Relaxed structures: HfSe2

In HfSe2, a fraction x of the Se atoms was replaced by Te. Every composition used one cell of 18 atoms with 12 of these sites, and the atoms and the lattice relaxed.

HfSe2 (C2/m), relaxed in r2SCAN+D3(BJ) (VASP):
{"group": "C2/m", "cell": {"a": 6.484, "b": 3.745, "c": 18.876, "beta": 96.57}, "sites": [["Hf", "2a", 0, 0, 0], ["Hf", "4i", 0.0551, 0.5, 0.6653], ["Se", "4i", 0.139, 0.5, 0.9171], ["Se", "4i", 0.1392, 0, 0.4176], ["Se", "4i", 0.2493, 0, 0.7482]]}

HfSe2 (C2/m), relaxed in rev-vdW-DF2 (VASP):
{"group": "C2/m", "cell": {"a": 6.468, "b": 3.737, "c": 18.813, "beta": 96.58}, "sites": [["Hf", "2a", 0, 0, 0], ["Hf", "4i", 0.055, 0.5, 0.6649], ["Se", "4i", 0.1384, 0.5, 0.9154], ["Se", "4i", 0.1399, 0, 0.4197], ["Se", "4i", 0.2498, 0, 0.7496]]}

Hf3Te2Se4 (Pm), relaxed in rev-vdW-DF2 (VASP):
{"group": "Pm", "cell": {"a": 6.569, "b": 3.788, "c": 19.583, "beta": 95.08}, "sites": [["Hf", "1a", 0.4716, 0, 0.3396], ["Hf", "1a", 0.5539, 0, 0.665], ["Hf", "1a", 0.9818, 0, 0.9957], ["Hf", "1b", 0.0541, 0.5, 0.6648], ["Hf", "1b", 0.4742, 0.5, 0.9948], ["Hf", "1b", 0.9648, 0.5, 0.3399], ["Se", "1a", 0.1587, 0, 0.4183], ["Se", "1a", 0.3343, 0, 0.0752], ["Se", "1a", 0.6271, 0, 0.9166], ["Se", "1a", 0.7816, 0, 0.2597], ["Se", "1b", 0.1202, 0.5, 0.9164], ["Se", "1b", 0.3655, 0.5, 0.5858], ["Se", "1b", 0.6526, 0.5, 0.4188], ["Se", "1b", 0.743, 0.5, 0.7441], ["Te", "1a", 0.2457, 0, 0.7604], ["Te", "1a", 0.8625, 0, 0.5699], ["Te", "1b", 0.2746, 0.5, 0.2434], ["Te", "1b", 0.8337, 0.5, 0.0915]]}

Hf6Te7Se5 (Pm), relaxed in rev-vdW-DF2 (VASP):
{"group": "Pm", "cell": {"a": 6.654, "b": 3.836, "c": 20.075, "beta": 95.99}, "sites": [["Hf", "1a", 0.0188, 0, 0.9939], ["Hf", "1a", 0.4612, 0, 0.3371], ["Hf", "1a", 0.5225, 0, 0.6647], ["Hf", "1b", 0.0226, 0.5, 0.6642], ["Hf", "1b", 0.5103, 0.5, 0.9955], ["Hf", "1b", 0.9624, 0.5, 0.3382], ["Se", "1b", 0.1576, 0.5, 0.9193], ["Se", "1b", 0.2693, 0.5, 0.2609], ["Se", "1b", 0.3312, 0.5, 0.5888], ["Se", "1b", 0.6527, 0.5, 0.4131], ["Se", "1b", 0.7147, 0.5, 0.7405], ["Te", "1a", 0.1589, 0, 0.43], ["Te", "1a", 0.2171, 0, 0.757], ["Te", "1a", 0.3769, 0, 0.0882], ["Te", "1a", 0.6533, 0, 0.9045], ["Te", "1a", 0.7678, 0, 0.2457], ["Te", "1a", 0.8261, 0, 0.5723], ["Te", "1b", 0.8766, 0.5, 0.086]]}

Hf2Te3Se (Pm), relaxed in r2SCAN+D3(BJ) (VASP):
{"group": "Pm", "cell": {"a": 6.772, "b": 3.912, "c": 20.366, "beta": 96.25}, "sites": [["Hf", "1a", 0.4535, 0, 0.3383], ["Hf", "1a", 0.5494, 0, 0.6678], ["Hf", "1a", 0.9953, 0, 0.0034], ["Hf", "1b", 0.0604, 0.5, 0.6675], ["Hf", "1b", 0.5066, 0.5, 0.0038], ["Hf", "1b", 0.9409, 0.5, 0.3378], ["Se", "1a", 0.2436, 0, 0.7393], ["Se", "1b", 0.6366, 0.5, 0.41], ["Se", "1b", 0.8592, 0.5, 0.0753], ["Te", "1a", 0.1427, 0, 0.4239], ["Te", "1a", 0.3607, 0, 0.0898], ["Te", "1a", 0.6354, 0, 0.9147], ["Te", "1a", 0.7534, 0, 0.2485], ["Te", "1a", 0.8568, 0, 0.58], ["Te", "1b", 0.1415, 0.5, 0.9159], ["Te", "1b", 0.2498, 0.5, 0.2509], ["Te", "1b", 0.3626, 0.5, 0.5789], ["Te", "1b", 0.7517, 0.5, 0.7541]]}

Hf2Te3Se (Pm), relaxed in rev-vdW-DF2 (VASP):
{"group": "Pm", "cell": {"a": 6.715, "b": 3.88, "c": 20.29, "beta": 96.2}, "sites": [["Hf", "1a", 0.454, 0, 0.3388], ["Hf", "1a", 0.5493, 0, 0.6673], ["Hf", "1a", 0.9953, 0, 0.0036], ["Hf", "1b", 0.0604, 0.5, 0.6671], ["Hf", "1b", 0.5064, 0.5, 0.0039], ["Hf", "1b", 0.9409, 0.5, 0.3381], ["Se", "1a", 0.2442, 0, 0.7413], ["Se", "1b", 0.6377, 0.5, 0.4128], ["Se", "1b", 0.8597, 0.5, 0.0777], ["Te", "1a", 0.1431, 0, 0.426], ["Te", "1a", 0.3611, 0, 0.0918], ["Te", "1a", 0.6348, 0, 0.9126], ["Te", "1a", 0.7526, 0, 0.2465], ["Te", "1a", 0.8562, 0, 0.5775], ["Te", "1b", 0.1406, 0.5, 0.9138], ["Te", "1b", 0.2496, 0.5, 0.2491], ["Te", "1b", 0.3618, 0.5, 0.5763], ["Te", "1b", 0.7522, 0.5, 0.7557]]}

HfTe2 (C2/m), relaxed in r2SCAN+D3(BJ) (VASP):
{"group": "C2/m", "cell": {"a": 6.865, "b": 3.967, "c": 20.625, "beta": 96.37}, "sites": [["Hf", "2a", 0, 0, 0], ["Hf", "4i", 0.0546, 0.5, 0.6645], ["Te", "4i", 0.1383, 0.5, 0.9149], ["Te", "4i", 0.1403, 0, 0.4204], ["Te", "4i", 0.2497, 0, 0.7498]]}

HfTe2 (C2/m), relaxed in rev-vdW-DF2 (VASP):
{"group": "C2/m", "cell": {"a": 6.809, "b": 3.933, "c": 20.467, "beta": 96.34}, "sites": [["Hf", "2a", 0, 0, 0], ["Hf", "4i", 0.055, 0.5, 0.6643], ["Te", "4i", 0.1378, 0.5, 0.9126], ["Te", "4i", 0.1408, 0, 0.4229], ["Te", "4i", 0.2492, 0.5, 0.248]]}
